Relaxed structures from a DFT study of the reaction O-H* + O-Hf(NEtMe)3* → (O)2Hf(NEtMe)2* + HNEtMe (later ligand exchange; following O-H* + Hf(NEtMe)4 → O-Hf(NEtMe)3* + HNEtMe; the grafted Hf is bonded to two O and one OH of the surface) on amorphous HfO2 with 6.7 OH per nm²

They can include metastable forms and reference structures, such as a clean host or a free molecule. Learned potentials proposed many of the starting structures, and made any amorphous part.

A slab (C6H28Hf29N2O63), relaxed in r2SCAN+rVV10 with the first 49 atoms held:
128
Lattice="11.0452 0 0 -0.3012 10.8186 0 0 0 30" pbc="T T F"
H 3.936 6.808 6
O 4.147 7.473 6.655
H 0.503 1.544 7.021
H 2.618 3.776 7.005
O 1.034 0.885 7.479
O 1.971 3.436 7.627
H 6.892 8.544 7.691
O 1.544 9.102 7.87
O 9.528 8.735 8.066
Hf 3.057 7.979 8.209
H 4.377 10.627 8.22
O 2.018 6.307 8.3
O 4.565 9.685 8.312
O 6.901 8.257 8.61
Hf -0.088 9.996 8.559
O 10.165 4.413 8.75
Hf 2.333 1.742 8.914
O 4.261 1.958 8.916
Hf 1.026 4.792 8.981
H 6.879 6.044 8.958
O 9.872 0.572 9.287
O 6.962 5.309 9.578
O 7.571 2.533 9.751
Hf 8.725 8.243 9.782
O 1.72 0.124 9.932
Hf 5.617 9.168 10.042
O 1.548 3.061 10.13
Hf 8.717 4.309 10.109
O 3.958 7.954 10.117
Hf 5.618 2.347 10.356
O 9.403 6.454 10.389
O 10.53 9.066 10.431
O 5.564 0.263 10.567
Hf 8.797 1.012 10.78
O 7.66 9.826 10.836
O 0.983 5.385 10.872
O 5.046 4.194 10.951
O 6.887 7.56 10.973
O 9.74 2.813 11.216
Hf 6.206 5.764 11.69
O 1.466 8.172 11.661
Hf 0.733 10.249 11.7
Hf -0.152 6.857 11.828
Hf 0.517 3.438 11.92
O 7.726 4.499 11.956
O 4.279 2.079 12.061
O 6.846 1.814 12.203
Hf 3.387 7.977 12.179
O 5.192 9.052 12.168
O 9.984 0.179 12.238
O 1.007 1.509 12.352
O 4.17 6.115 12.35
O 2.787 10.171 12.524
Hf 5.161 0.297 12.643
O 10.29 5.043 12.596
Hf 7.383 8.699 12.746
Hf 4.033 3.955 12.782
O 9.412 8.096 12.788
O 2.085 4.004 13.212
O 6.745 6.89 13.477
O 6.703 10.464 13.479
Hf 7.462 3.128 13.604
O 5.776 4.298 13.603
O 0.435 9.933 13.71
O 0.395 6.858 13.943
Hf 10.781 1.076 13.977
O 8.862 1.74 14.198
O -0.061 3.17 14.244
O 3 8.131 14.268
O 4.402 0.166 14.493
Hf 10.195 5.136 14.575
Hf 10.143 8.629 14.748
Hf 2.246 10.113 14.738
O 8.278 4.705 14.783
O 7.944 8.78 14.838
H 5.856 4.872 14.96
Hf 7.908 0.161 15.138
O 1.557 1.239 15.081
O 6.568 1.869 15.069
O 3.899 2.874 15.083
Hf 1.882 3.281 15.175
O 3.174 5.333 15.364
Hf 7.415 6.716 15.384
Hf 1.862 6.884 15.403
O 9.622 10.55 15.378
O 9.454 6.849 15.619
O 0.936 8.714 15.826
O 0.679 5.064 15.895
O 5.953 5.268 15.901
Hf 4.952 1.308 16.126
H 8.99 2.295 16.599
O 6.187 10.637 16.63
O 3.111 10.667 16.68
Hf 4.329 4.38 16.787
O 6.541 7.716 16.891
H 6.091 9.691 16.869
O 2.3 3.51 17.236
H 5.914 7.237 17.449
O 5.045 2.695 17.513
O 1.833 6.708 17.546
H 2.545 10.665 17.456
C 8.723 2.131 17.649
H 8.28 4.876 17.747
H 8.591 1.062 17.846
H 7.761 2.615 17.826
Hf 1.03 4.805 18.017
H 2.72 6.697 17.967
N 10.181 4.064 18.278
O 4.294 5.754 18.253
H 10.729 2.064 18.405
H 9.452 6.034 18.381
C 9.831 2.681 18.543
C 9.095 5.001 18.479
H 4.254 5.577 19.195
H 8.648 4.904 19.481
H 9.525 2.558 19.597
N 1.663 5.118 19.945
H 1.218 3.073 19.956
H 2.402 7.061 20.136
C 1.455 3.877 20.677
C 2.219 6.175 20.748
H 2.397 3.554 21.15
H 10.449 4.234 21.237
H 3.175 5.879 21.217
H 1.558 6.486 21.567
C 0.336 3.925 21.712
H 0.187 2.945 22.17
H 0.564 4.633 22.51

A slab (C6H28Hf29N2O63), relaxed in r2SCAN+rVV10 with the first 49 atoms held:
128
Lattice="11.0452 0 0 -0.3012 10.8186 0 0 0 30" pbc="T T F"
H 3.936 6.808 6
O 4.146 7.474 6.655
H 0.503 1.544 7.021
H 2.618 3.776 7.006
O 1.034 0.885 7.479
O 1.971 3.436 7.627
H 6.892 8.544 7.691
O 1.544 9.102 7.87
O 9.528 8.735 8.066
Hf 3.057 7.979 8.209
H 4.377 10.627 8.22
O 2.018 6.307 8.3
O 4.565 9.685 8.312
O 6.901 8.256 8.61
Hf -0.088 9.996 8.558
O 10.165 4.413 8.75
Hf 2.333 1.742 8.914
O 4.261 1.958 8.916
Hf 1.026 4.792 8.981
H 6.879 6.044 8.958
O 9.872 0.572 9.287
O 6.962 5.309 9.578
O 7.57 2.533 9.751
Hf 8.725 8.243 9.782
O 1.72 0.124 9.932
Hf 5.617 9.168 10.042
O 1.548 3.061 10.13
Hf 8.717 4.309 10.109
O 3.958 7.954 10.117
Hf 5.618 2.347 10.356
O 9.403 6.454 10.39
O 10.53 9.066 10.431
O 5.564 0.263 10.567
Hf 8.797 1.012 10.78
O 7.66 9.826 10.836
O 0.983 5.385 10.872
O 5.046 4.194 10.951
O 6.887 7.56 10.973
O 9.74 2.813 11.216
Hf 6.206 5.764 11.69
O 1.466 8.172 11.661
Hf 0.732 10.249 11.7
Hf -0.152 6.857 11.828
Hf 0.517 3.438 11.92
O 7.726 4.499 11.956
O 4.279 2.08 12.061
O 6.846 1.814 12.203
Hf 3.387 7.977 12.179
O 5.192 9.052 12.168
O 9.981 0.177 12.24
O 1.006 1.506 12.35
O 4.172 6.117 12.352
O 2.788 10.171 12.527
Hf 5.158 0.297 12.643
O 10.29 5.044 12.593
Hf 7.383 8.699 12.745
Hf 4.034 3.956 12.782
O 9.411 8.097 12.786
O 2.087 4.008 13.208
O 6.746 6.89 13.478
O 6.699 10.464 13.48
Hf 7.463 3.129 13.605
O 5.778 4.3 13.604
O 0.437 9.93 13.711
O 0.395 6.862 13.941
Hf 10.779 1.074 13.975
O 8.859 1.739 14.204
O -0.066 3.165 14.228
O 2.99 8.13 14.269
O 4.403 0.171 14.497
Hf 10.194 5.138 14.571
Hf 10.141 8.632 14.746
Hf 2.248 10.113 14.74
O 8.277 4.704 14.784
O 7.944 8.781 14.836
H 5.856 4.872 14.959
Hf 7.905 0.16 15.136
O 1.553 1.236 15.078
O 6.57 1.875 15.075
O 3.9 2.886 15.079
Hf 1.875 3.279 15.168
O 3.181 5.357 15.364
Hf 7.415 6.714 15.384
Hf 1.849 6.883 15.408
O 9.619 10.551 15.38
O 9.457 6.852 15.609
O 0.934 8.711 15.835
O 0.688 5.045 15.867
O 5.953 5.267 15.902
Hf 4.95 1.32 16.127
H 9.229 2.386 16.648
O 6.2 10.66 16.647
O 3.112 10.675 16.682
Hf 4.316 4.393 16.778
O 6.535 7.725 16.883
H 6.101 9.716 16.891
O 2.278 3.516 17.213
H 5.902 7.248 17.434
O 5.025 2.707 17.518
H 2.543 10.686 17.456
H 8.157 5.002 17.627
O 1.811 6.686 17.583
C 8.856 2.294 17.674
H 7.853 2.724 17.705
H 8.773 1.235 17.939
Hf 1.02 4.811 18.041
H 2.692 6.716 18.016
H 9.201 6.294 18.244
N 10.081 4.39 18.299
O 4.258 5.76 18.256
C 8.921 5.247 18.385
H 10.77 2.453 18.648
C 9.812 2.999 18.635
H 4.353 5.584 19.195
H 8.426 5.158 19.365
H 3.367 3.334 19.617
H 9.413 2.927 19.66
N 1.689 4.548 19.967
C 2.873 3.859 20.437
H -0.087 5.388 20.665
H 3.614 4.53 20.905
C 0.888 5.079 21.063
H 1.727 7.075 21.078
H 2.615 3.113 21.204
H 0.68 4.279 21.793
C 1.525 6.265 21.783
H 2.466 5.988 22.261
H 0.861 6.647 22.562

A slab (C6H28Hf29N2O63), relaxed in r2SCAN+rVV10 with the first 49 atoms held:
128
Lattice="11.0452 0 0 -0.3012 10.8186 0 0 0 30" pbc="T T F"
H 3.936 6.808 6
O 4.147 7.473 6.655
H 0.503 1.544 7.021
H 2.618 3.776 7.005
O 1.034 0.885 7.479
O 1.971 3.436 7.627
H 6.892 8.544 7.691
O 1.544 9.102 7.87
O 9.528 8.735 8.066
Hf 3.057 7.979 8.209
H 4.377 10.627 8.22
O 2.018 6.307 8.3
O 4.565 9.685 8.312
O 6.901 8.257 8.61
Hf -0.088 9.996 8.559
O 10.165 4.413 8.75
Hf 2.333 1.742 8.914
O 4.261 1.958 8.916
Hf 1.026 4.792 8.981
H 6.879 6.044 8.958
O 9.872 0.572 9.287
O 6.962 5.309 9.578
O 7.571 2.533 9.751
Hf 8.725 8.243 9.782
O 1.72 0.124 9.932
Hf 5.617 9.168 10.042
O 1.548 3.061 10.13
Hf 8.717 4.309 10.109
O 3.958 7.954 10.117
Hf 5.618 2.347 10.356
O 9.403 6.454 10.389
O 10.53 9.066 10.431
O 5.564 0.263 10.567
Hf 8.797 1.012 10.78
O 7.66 9.826 10.836
O 0.983 5.385 10.872
O 5.046 4.194 10.951
O 6.887 7.56 10.973
O 9.74 2.813 11.216
Hf 6.206 5.764 11.69
O 1.466 8.172 11.661
Hf 0.733 10.249 11.7
Hf -0.152 6.857 11.828
Hf 0.517 3.438 11.92
O 7.726 4.499 11.956
O 4.279 2.079 12.061
O 6.846 1.814 12.203
Hf 3.387 7.977 12.179
O 5.192 9.052 12.168
O 9.963 0.166 12.258
O 4.172 6.128 12.338
O 0.987 1.49 12.352
Hf 5.15 0.301 12.633
O 10.266 5.038 12.572
O 2.787 10.188 12.555
Hf 7.385 8.705 12.743
Hf 4.023 3.968 12.826
O 9.424 8.089 12.804
O 2.052 3.966 13.179
O 6.747 6.909 13.471
O 6.693 10.468 13.486
Hf 7.464 3.145 13.585
O 5.798 4.31 13.595
O 0.445 9.913 13.727
O 0.417 6.829 13.937
Hf 10.764 1.065 13.982
O 8.847 1.734 14.249
O -0.073 3.164 14.241
O 3.037 8.141 14.272
O 4.47 0.092 14.536
Hf 10.177 5.134 14.537
O 3.871 2.777 14.829
O 8.271 4.709 14.798
Hf 10.156 8.614 14.758
O 7.951 8.79 14.834
Hf 2.26 10.092 14.757
H 5.807 4.913 14.957
O 3.236 5.301 15.039
Hf 7.889 0.153 15.146
O 1.55 1.212 15.074
O 6.548 1.908 15.055
Hf 1.904 3.229 15.144
Hf 7.421 6.743 15.391
Hf 1.937 6.849 15.387
O 9.617 10.538 15.396
O 9.472 6.84 15.605
O 0.654 5.037 15.886
O 5.884 5.384 15.856
O 0.991 8.662 15.857
Hf 4.867 1.449 15.986
O 6.493 0.009 16.698
O 3.092 10.804 16.692
H 9.389 2.283 16.871
Hf 4.135 4.912 16.857
O 6.678 7.715 16.959
H 6.054 9.924 17.033
O 2.571 3.561 17.119
O 2.46 6.235 17.33
H 2.768 0.083 17.417
O 5.144 3.036 17.405
H 9.308 3.973 17.372
H 0.231 0.931 17.458
H 6.142 7.189 17.581
C 9.634 2.977 17.694
H 6.048 3.198 17.696
Hf 0.996 4.795 17.839
N 0.013 2.962 17.982
C 0.497 1.619 18.277
H 1.59 1.673 18.311
H 8.134 5.479 18.435
O 4.916 5.893 18.419
H 0.721 7.772 18.395
H 10.011 7.897 18.494
H 9.007 2.709 18.556
H 4.364 6.521 18.891
N 10.811 5.985 18.982
C -0.151 7.441 18.962
C 8.342 5.877 19.433
H 8.178 6.954 19.389
H 9.942 0.912 19.579
C -0.02 1.046 19.593
H 0.424 0.065 19.778
C 9.757 5.522 19.882
H 9.842 4.437 19.986
H -0.072 7.844 19.982
H 7.602 5.457 20.117
H 0.231 1.703 20.429
H 9.925 5.946 20.885
